Relaxed surfaces of TiSnO4 (Pnc2)

Miller indices refer to the conventional cell with roughly a = 5.1 Å, b = 4.6 Å, c = 5.6 Å. A slab's termination, or an adsorbate's site, needn't be the most stable one. Unless it was free, the lattice is the bulk crystal's, which may come from another functional.

A (110) slab (48 O, 12 Sn and 12 Ti atoms), relaxed in r2SCAN:
72
Lattice="6.8663 0 0 0 11.3416 0 0 0 24.9648" pbc="T T F"
O 6.618 7.525 7.446
O 6.862 4.757 7.52
O 6.865 10.597 7.482
O 6.685 2.006 7.575
O 2.134 0.749 8.541
Ti 0.293 6.191 8.525
O 2.096 6.418 8.522
Ti 0.331 0.58 8.596
Sn 6.823 9.021 8.641
Ti 6.819 3.363 8.66
O 1.986 3.461 9.019
O 2.04 9.152 9.023
Sn 3.505 1.991 9.168
O 4.896 3.479 9.232
Sn 3.482 7.64 9.154
O 4.843 9.168 9.237
O 5.027 0.688 9.295
O 5.019 6.358 9.272
O 0.162 4.949 10.193
O 0.179 10.615 10.222
O 0.277 2.317 10.483
O 0.288 7.989 10.511
Sn 5.006 4.922 10.698
Sn 5.012 10.6 10.722
Ti 1.68 3.889 10.836
Ti 1.719 9.536 10.889
O 2.969 2.302 11.117
O 3.019 5.157 11.109
O 2.98 7.974 11.112
O 3.022 10.827 11.137
O 5.06 0.751 12.166
O 5.061 6.412 12.154
O 5.212 3.637 12.291
O 5.228 9.319 12.309
Ti 3.147 1.072 12.479
Sn 6.593 2.066 12.469
Ti 3.157 6.743 12.486
Sn 6.577 7.737 12.496
O 1.076 3.648 12.656
O 1.092 9.308 12.674
O 1.242 0.742 12.811
O 1.243 6.421 12.799
O 3.282 5.157 13.827
O 3.334 7.972 13.848
O 3.323 2.304 13.853
O 3.285 10.828 13.855
Ti 4.585 3.865 14.076
Ti 4.623 9.559 14.129
Sn 1.292 4.929 14.242
Sn 1.297 10.593 14.267
O 6.016 2.318 14.454
O 6.026 7.987 14.482
O 6.124 4.945 14.743
O 6.141 10.62 14.772
O 1.284 0.687 15.693
O 1.46 3.497 15.727
O 1.276 6.359 15.67
O 1.407 9.15 15.733
Sn 2.821 1.97 15.811
Sn 2.799 7.662 15.797
O 4.263 3.481 15.942
O 4.317 9.132 15.946
Sn 6.347 3.35 16.323
Ti 6.35 9.033 16.305
Ti 6.011 0.52 16.439
O 4.207 0.747 16.443
Ti 5.973 6.25 16.368
O 4.169 6.419 16.424
O 6.485 7.677 17.39
O 6.308 10.428 17.445
O 6.552 1.854 17.519
O 6.304 4.926 17.483

A (110) slab (24 O, 6 Sn and 6 Ti atoms), relaxed in r2SCAN with the first 12 atoms held:
36
Lattice="5.6708 0 0 0 6.8663 0 0 0 23.9317" pbc="T T F"
O 5.076 1.878 10.772
O 2.24 2.06 10.969
Ti 4.642 0 11.103
Sn 3.81 3.433 11.103
O 2.24 4.806 11.237
O 5.076 4.988 11.435
O 0.688 0.151 12.468
O 3.523 0.228 12.552
Ti 1.806 1.576 12.814
Sn 0.975 5.009 12.814
O 3.523 2.924 13.076
O 0.688 3.001 13.16
O 4.765 5.462 7.154
O 2.177 5.829 7.666
Sn 3.736 0.289 7.783
O 5.099 1.832 7.759
O 2.373 1.74 7.851
Ti 4.762 3.836 7.907
O 0.633 3.837 8.945
O 3.513 3.968 9.151
Sn 1.019 1.798 9.307
Ti 1.814 5.363 9.33
O 3.474 6.625 9.717
O 0.582 6.715 9.701
O 5.127 5.04 14.251
O 2.22 5.271 14.346
Sn 3.878 6.604 14.548
O 2.315 1.123 14.63
Ti 4.563 3.192 14.591
O 5.081 1.309 14.991
O 3.48 3.472 15.907
Sn 1.051 1.289 16.154
Ti 2.079 4.893 16.172
O 0.877 3.231 16.375
O 3.452 6.032 16.436
O 0.895 6.32 16.779

A (111) slab (32 O, 8 Sn and 8 Ti atoms), relaxed in r2SCAN with the first 21 atoms held:
48
Lattice="6.8663 0 0 3.1518 6.6231 0 0 0 25.9556" pbc="T T F"
O 3.001 1.651 10.761
Sn 5.009 1.718 11.205
Sn 6.585 5.03 11.205
O 7.017 1.294 11.353
Ti 1.576 2.43 11.635
Ti 3.152 5.742 11.635
O 8.14 6.285 11.575
O 5.03 5.942 12.143
O 2.924 4.036 12.297
O 7.094 3.765 12.746
O 4.806 1.987 13.209
O 2.06 1.849 13.439
O 9.867 6.507 13.69
Sn 3.433 3.262 14.135
Sn 5.009 6.574 14.135
O 7.017 6.149 14.283
O 4.988 4.517 14.505
Ti 5.29 0.663 14.565
Ti 6.866 3.974 14.565
O 8.744 4.174 15.073
O 6.638 2.268 15.227
O 4.27 5.455 7.377
O 8.34 5.42 7.536
O 6.239 3.463 7.748
O 3.251 2.956 8.268
Sn 8.152 3.589 8.265
Sn 9.745 6.612 8.286
O 1.251 1.417 8.356
Ti 4.798 4.2 8.533
Ti 3.093 1.018 8.959
O 5.016 1.088 9.097
O 6.054 5.876 9.373
O 3.385 5.476 9.85
O 7.977 3.735 10.268
O 5.234 3.586 10.459
O 3.93 1.986 15.622
O 1.589 0.317 16.05
O 5.746 0.095 16.331
O 6.73 4.757 16.714
Sn 8.727 4.786 17.019
Sn 7.044 1.577 17.2
O 3.776 4.312 17.382
Ti 3.775 2.244 17.466
Ti 5.258 5.934 17.531
O 1.748 2.804 17.637
O 3.347 0.535 18.084
O 5.452 2.371 18.072
O 0.717 0.084 18.431

A (102) slab (40 O, 10 Sn and 10 Ti atoms), relaxed in r2SCAN with the first 24 atoms held:
60
Lattice="4.652 0 0 0 11.5835 0 0 0 26.3313" pbc="T T F"
Sn 2.326 3.113 10.911
Sn 0 8.904 10.911
O 3.432 4.746 11.498
O 3.546 10.537 11.498
O 3.623 1.692 11.564
O 3.355 7.484 11.564
O 1.106 0.373 12.295
O 1.22 6.165 12.295
O 1.029 3.295 12.464
O 1.297 9.086 12.464
Ti 0 4.907 12.872
Ti 2.326 10.699 12.872
Sn 0 1.725 13.383
Sn 2.326 7.516 13.383
O 3.355 0.304 14.037
O 3.546 3.358 13.97
O 3.623 6.096 14.037
O 3.432 9.149 13.97
O 1.106 4.776 14.767
O 1.22 10.568 14.767
O 1.297 1.906 14.936
O 1.029 7.698 14.936
Ti 2.326 3.519 15.344
Ti 0 9.311 15.344
O 1.705 0.248 7.297
O 0.621 6.04 7.297
O 0.988 3.049 7.394
O 1.338 8.841 7.394
Ti 2.039 1.811 8.134
Ti 0.287 7.603 8.134
Sn 0.026 4.49 8.43
Sn 2.3 10.281 8.43
O 3.327 3.094 8.986
O 3.651 8.885 8.986
O 3.507 0.281 9.063
O 3.471 6.073 9.063
O 1.216 1.707 9.82
O 1.11 7.499 9.82
O 1.275 4.651 9.99
O 1.051 10.443 9.99
Ti 4.582 0.413 10.514
Ti 2.395 6.204 10.514
Sn 2.303 0.364 15.903
Sn 0.023 6.156 15.903
O 3.45 1.989 16.391
O 3.333 4.746 16.407
O 3.528 7.781 16.391
O 3.645 10.538 16.407
O 1.255 3.381 17.3
O 1.071 9.172 17.3
O 1.18 0.496 17.495
O 1.146 6.288 17.495
Ti 4.458 2.159 17.956
Ti 2.52 7.951 17.956
Sn 2.375 4.801 18.226
Sn 4.603 10.593 18.226
O 3.641 3.437 18.94
O 3.337 9.229 18.94
O 3.927 0.707 18.992
O 3.051 6.499 18.992

A (001) slab (16 O, 4 Sn and 4 Ti atoms), relaxed in r2SCAN with the first 12 atoms held:
24
Lattice="4.652 0 0 0 5.0502 0 0 0 24.7587" pbc="T T F"
O 1.106 0.814 10.185
O 3.546 4.237 10.185
Sn 0 2.525 10.473
Ti 2.326 0 11.304
O 3.355 1.606 11.738
O 1.297 3.444 11.738
O 1.22 0.814 13.021
O 3.432 4.237 13.021
Sn 2.326 2.525 13.308
Ti 0 0 14.139
O 3.623 1.606 14.573
O 1.029 3.444 14.573
O 1.137 0.992 7.325
O 3.515 4.058 7.325
Sn 2.326 2.525 7.805
Ti 0 0 8.449
O 3.616 1.558 8.905
O 1.036 3.492 8.905
O 1.087 0.892 15.731
O 3.565 4.158 15.731
Sn 0 2.525 16.285
Ti 2.326 0 16.74
O 3.38 1.372 17.392
O 1.272 3.678 17.392

A (011) slab (24 O, 6 Sn and 6 Ti atoms), relaxed in r2SCAN with the first 16 atoms held:
36
Lattice="5.0502 0 0 0 7.3348 0 0 0 24.6532" pbc="T T F"
O 4.237 1.233 10.11
O 0.814 4.9 10.11
O 1.606 2.555 10.947
O 3.444 6.222 10.947
Sn 2.525 0.754 11.147
Sn 2.525 4.421 11.147
O 4.237 3.498 11.82
O 0.814 7.165 11.82
O 3.444 0.909 12.953
O 1.606 4.576 12.953
Ti 0 3.589 13.473
Ti 0 7.256 13.473
O 0.814 1.95 13.707
O 4.237 5.617 13.707
O 3.444 3.272 14.543
O 1.606 6.939 14.543
O 2.831 1.642 6.922
O 2.219 5.31 6.922
Sn 2.354 3.457 7.69
Sn 2.696 7.124 7.69
O 0.57 2.898 8.233
O 4.48 6.566 8.233
O 1.659 0.172 9.334
O 3.391 3.84 9.334
Ti 5.03 2.882 9.96
Ti 0.02 6.55 9.96
Sn 2.556 1.46 14.78
Sn 2.494 5.128 14.78
O 4.311 0.612 15.388
O 0.74 4.279 15.388
O 1.813 1.372 16.599
O 3.237 5.039 16.599
Ti 0.156 0.943 17.018
Ti 4.894 4.61 17.018
O 4.768 2.68 17.554
O 0.283 6.347 17.554
